Relaxed surfaces of InCdPS (Pmn21)

Miller indices refer to the conventional cell with roughly a = 4.2 Å, b = 8.3 Å, c = 5.9 Å. A slab's termination, or an adsorbate's site, needn't be the most stable one. Unless it was free, the lattice is the bulk crystal's, which may come from another functional.

A (010) slab (4 Cd, 4 In, 4 P and 4 S atoms), relaxed in r2SCAN+rVV10:
16
Lattice="4.1468 0 0 0 5.8697 0 0 0 28.9095" pbc="T T F"
S 0 1.355 7.072
Cd 2.073 2.637 7.631
In 0 0.093 9.25
P 2.073 4.522 9.259
P 0 1.57 11.328
In 2.073 3.022 11.31
Cd 0 0.034 13.325
S 2.073 4.385 13.44
S 0 1.451 15.469
Cd 2.073 2.968 15.585
In 0 0.087 17.6
P 2.073 4.505 17.582
P 0 1.587 19.651
In 2.073 3.027 19.66
Cd 0 5.571 21.278
S 2.073 4.29 21.838

A (100) slab (6 Cd, 6 In, 6 P and 6 S atoms), relaxed in r2SCAN+rVV10:
24
Lattice="5.8697 0 0 0 8.3003 0 0 0 24.7469" pbc="T T F"
P 4.593 7.274 6.892
S 4.28 3.1 7.101
In 3.265 0.92 7.646
Cd 3.231 5.33 7.651
In 5.792 7.305 9.136
Cd 5.77 3.072 9.153
P 1.416 1.054 9.309
S 1.322 5.19 9.303
S 4.252 3.113 11.285
P 4.391 7.244 11.277
In 2.874 0.971 11.394
Cd 2.829 5.256 11.417
Cd 5.764 3.044 13.33
In 5.809 7.329 13.353
P 1.457 1.057 13.47
S 1.317 5.188 13.462
S 4.257 3.11 15.444
P 4.351 7.246 15.438
In 2.857 0.995 15.611
Cd 2.835 5.229 15.594
Cd 0.296 2.97 17.096
In 0.33 7.38 17.101
S 1.345 5.201 17.645
P 1.658 1.026 17.855

A (010) slab (6 Cd, 6 In, 6 P and 6 S atoms), relaxed in r2SCAN+rVV10 with the first 8 atoms held:
24
Lattice="4.1468 0 0 0 5.8697 0 0 0 37.2099" pbc="T T F"
S 0 1.398 15.49
Cd 2.073 2.912 15.553
P 2.073 4.464 17.542
In 0 0.031 17.632
In 2.073 2.966 19.578
P 0 1.529 19.667
S 2.073 4.333 21.72
Cd 0 5.847 21.656
S 0 1.3 7.072
Cd 2.073 2.581 7.633
In 0 0.04 9.251
P 2.073 4.47 9.255
P 0 1.521 11.329
In 2.073 2.973 11.307
Cd 0 5.867 13.337
S 2.073 4.345 13.429
S 0 1.41 23.781
Cd 2.073 2.932 23.873
In 0 0.038 25.903
P 2.073 4.456 25.881
P 0 1.536 27.955
In 2.073 2.975 27.959
Cd 0 5.516 29.577
S 2.073 4.235 30.138
